Relaxed structures: P-3m1 SiTe2(0001) on P-4m2 AlGaAs2(112) [zincblende (110)]

11 cells of SiTe2(0001) on 3 of AlGaAs2(112), with [5-4-10] along [20-1]; the film is strained by +2.9% and −3.4% in the plane and +0.8% along its normal. The learned potential PET-MAD placed the film on the substrate, for up to three pairs of terminations. DFT then relaxed up to 6 Å on each side of the interface, with the rest of the substrate held and the rest of the film rigid, and the same atoms of each slab alone.

The interface (33 Al, 66 As, 33 Ga, 22 Si and 44 Te atoms), relaxed in r2SCAN+rVV10:
198
Lattice="5.6511 8.0066 0 -11.3021 8.0066 0 0 0 48" pbc="T T F"
As -1.607 1.961 7.422
As -7.23 5.956 7.431
As -1.579 5.956 7.431
As 4.072 5.956 7.431
As -7.258 9.968 7.422
As -1.607 9.968 7.422
Ga -0.419 3.949 8.107
Al -6.07 7.971 8.096
Al -0.419 7.971 8.096
Al 5.232 7.971 8.096
Ga -6.07 11.956 8.107
Ga -0.419 11.956 8.107
Al -2.811 5.964 9.555
Al 2.84 5.964 9.555
Ga -8.463 9.955 9.58
Ga -2.812 9.955 9.58
Ga 2.84 9.955 9.58
Al -2.811 13.971 9.555
As -4.227 3.96 9.68
As 1.424 3.96 9.68
As -9.885 7.957 9.666
As -4.234 7.957 9.666
As 1.417 7.957 9.666
As -4.227 11.967 9.68
As -1.431 1.963 11.648
As -7.097 5.951 11.628
As -1.446 5.951 11.628
As -7.082 9.97 11.648
As -1.431 9.97 11.648
As -7.097 13.958 11.628
Al -0.01 3.962 11.676
Ga -5.672 7.954 11.674
Ga -0.021 7.954 11.674
Al -5.661 11.969 11.676
Al -0.01 11.969 11.676
Ga -5.672 15.961 11.674
As -4.238 3.95 13.654
As 1.413 3.95 13.654
Ga -2.826 5.953 13.656
Ga 2.825 5.953 13.656
As -9.889 7.957 13.658
As -4.238 7.957 13.658
As 1.413 7.957 13.658
Al -8.477 9.957 13.656
Al -2.826 9.957 13.656
Al 2.826 9.957 13.656
As -4.238 11.956 13.654
Ga -2.825 13.96 13.656
As -1.413 1.955 15.656
Ga 0 3.959 15.658
As -7.064 5.963 15.66
As -1.413 5.963 15.66
Al -5.651 7.962 15.658
Al 0 7.962 15.658
As -7.064 9.962 15.656
As -1.413 9.962 15.656
Ga -5.651 11.966 15.658
Ga 0 11.966 15.658
As -7.064 13.969 15.66
Al -5.651 15.969 15.658
As -4.238 3.969 17.662
As 1.413 3.969 17.662
Al -2.826 5.968 17.66
Al 2.826 5.968 17.66
As -9.889 7.968 17.657
As -4.238 7.968 17.657
As 1.413 7.968 17.657
Ga -8.477 9.971 17.66
Ga -2.825 9.971 17.66
Ga 2.826 9.971 17.66
As -4.238 11.975 17.662
Al -2.825 13.975 17.66
As -1.413 1.974 19.663
Al 0 3.974 19.661
As -7.064 5.973 19.659
As -1.413 5.973 19.659
Ga -5.651 7.977 19.661
Ga 0 7.977 19.661
As -7.064 9.981 19.663
As -1.413 9.981 19.663
Al -5.651 11.98 19.661
Al 0 11.98 19.661
As -7.064 13.98 19.659
Ga -5.651 15.984 19.661
As -4.238 3.979 21.661
As 1.413 3.979 21.661
Ga -2.826 5.983 21.663
Ga 2.825 5.983 21.663
As -9.889 7.987 21.665
As -4.238 7.987 21.665
As 1.413 7.987 21.665
Al -8.477 9.986 21.663
Al -2.825 9.986 21.663
Al 2.826 9.986 21.663
As -4.238 11.986 21.661
Ga -2.826 13.989 21.663
As -7.064 5.964 23.633
Al -5.674 7.971 23.625
As -7.048 9.994 23.639
As -1.399 9.953 23.629
As -1.425 1.979 23.666
Ga 0.011 3.977 23.677
As -1.431 5.958 23.684
As 4.23 6.006 23.704
Al -11.291 7.998 23.669
Al 0.003 7.95 23.686
Ga -5.657 12 23.668
Ga -0.016 11.967 23.66
Al -2.944 5.913 25.622
As -9.769 8.005 25.581
As -4.245 7.972 25.606
Ga -2.837 9.984 25.596
Ga 2.728 9.966 25.614
As -4.23 11.985 25.649
As -4.345 3.933 25.743
As 1.483 3.957 25.662
Al 2.814 5.986 25.726
Ga -8.32 10.006 25.729
Al -2.774 13.955 25.659
As 1.357 7.955 25.761
Ga -6.011 7.983 27.251
As -1.329 1.977 27.445
Ga -11.184 8.022 27.535
Al -0.038 4.013 27.55
As -1.487 5.947 27.562
Ga -0.339 8.103 27.563
Al -0.365 11.979 27.576
As -6.839 13.955 27.616
As -1.764 10.01 27.74
Al -5.533 11.842 27.73
As -7.275 6.024 27.782
As -7.14 10.002 27.882
Te -2.913 5.404 29.818
Te -9.926 8.186 29.828
Te 3.058 9.615 29.767
Te 0.903 3.871 29.993
Te -4.044 12.43 30.028
Te 3.611 5.867 30.087
Te 0.296 7.7 30.163
Te -0.312 11.495 30.408
Te -3.512 8.989 30.527
Te -6.173 7.051 30.801
Si -0.382 1.865 31.089
Si -0.745 5.571 31.346
Te -7.369 10.312 31.252
Si -5.424 14.334 31.306
Si 2.546 7.924 31.929
Si -1.104 9.348 31.855
Si -3.71 3.683 31.981
Si -4.654 10.833 32.114
Si -6.913 5.159 32.452
Si -4.241 7.402 32.523
Te -1.245 3.61 33.046
Te 4.963 8.16 33.084
Si -8.059 12.017 33.088
Te 1.581 5.913 33.317
Te -1.742 7.257 33.376
Si -7.536 8.905 33.371
Te 1.139 9.635 33.442
Te -2.348 11.083 33.556
Te -8.586 6.687 33.74
Te -5.756 12.76 33.734
Te -4.791 5.204 33.918
Te -5.166 9.029 34.304
Te -9.148 10.373 34.633
Te -2.113 1.836 37.466
Te 0.969 4.02 37.466
Te -2.627 5.475 37.466
Te 4.051 6.203 37.466
Te -6.223 6.931 37.466
Te 0.455 7.659 37.466
Te -9.819 8.387 37.466
Te -3.141 9.115 37.466
Te -6.737 10.57 37.466
Te -0.059 11.298 37.466
Te -3.655 12.754 37.466
Si 0.094 2.057 39.096
Si -3.502 3.512 39.096
Si -0.42 5.696 39.096
Si -4.016 7.152 39.096
Si 2.663 7.88 39.096
Si -7.612 8.607 39.096
Si -0.933 9.335 39.096
Si -4.529 10.791 39.096
Si -8.126 12.247 39.096
Si -1.447 12.975 39.096
Si -5.043 14.431 39.096
Te -1.289 3.736 40.715
Te -4.885 5.192 40.715
Te 1.793 5.92 40.715
Te -8.481 6.648 40.715
Te -1.803 7.375 40.715
Te 4.876 8.103 40.715
Te -5.399 8.831 40.715
Te 1.28 9.559 40.715
Te -8.995 10.287 40.715
Te -2.317 11.015 40.715
Te -5.913 12.47 40.715

The strained slab of P-3m1 SiTe2(0001) alone (22 Si and 44 Te atoms), relaxed in r2SCAN+rVV10:
66
Lattice="5.6511 8.0066 0 -11.3021 8.0066 0 0 0 23.04" pbc="T T F"
Te -2.071 1.881 6.514
Te 1.012 4.066 6.515
Te -2.584 5.521 6.514
Te 4.095 6.25 6.515
Te -6.18 6.977 6.515
Te 0.498 7.705 6.513
Te -9.776 8.434 6.515
Te -3.098 9.16 6.514
Te -6.693 10.617 6.515
Te -0.015 11.343 6.514
Te -3.611 12.8 6.515
Si 0.13 2.092 8.118
Si -3.465 3.546 8.119
Si -7.06 5.002 8.119
Si -0.383 5.731 8.119
Si -3.978 7.186 8.119
Si 2.699 7.914 8.118
Si -7.574 8.642 8.119
Si -0.896 9.369 8.119
Si -4.492 10.825 8.119
Si -8.089 12.282 8.118
Si -5.006 14.466 8.119
Te -1.263 3.753 9.727
Te -4.858 5.208 9.728
Te 1.819 5.936 9.726
Te -8.455 6.664 9.726
Te -1.776 7.391 9.728
Te 4.901 8.12 9.726
Te -5.372 8.847 9.727
Te 1.306 9.575 9.727
Te -8.969 10.304 9.725
Te -2.289 11.031 9.727
Te -5.886 12.487 9.726
Te -2.139 1.789 13.185
Te 0.943 3.972 13.185
Te -2.653 5.428 13.185
Te 4.026 6.156 13.185
Te -6.249 6.884 13.185
Te 0.429 7.612 13.185
Te -9.845 8.34 13.185
Te -3.167 9.068 13.185
Te -6.763 10.523 13.185
Te -0.084 11.251 13.185
Te -3.68 12.707 13.185
Si 0.068 2.01 14.816
Si -3.528 3.465 14.816
Si -0.446 5.649 14.816
Si -4.042 7.105 14.816
Si 2.637 7.832 14.816
Si -7.638 8.56 14.816
Si -0.959 9.288 14.816
Si -4.555 10.744 14.816
Si -8.152 12.2 14.816
Si -1.473 12.928 14.816
Si -5.069 14.383 14.816
Te -1.315 3.689 16.434
Te -4.911 5.145 16.434
Te 1.767 5.872 16.434
Te -8.507 6.6 16.434
Te -1.829 7.328 16.434
Te 4.85 8.056 16.434
Te -5.425 8.784 16.434
Te 1.254 9.512 16.434
Te -9.021 10.24 16.434
Te -2.342 10.967 16.434
Te -5.939 12.423 16.434
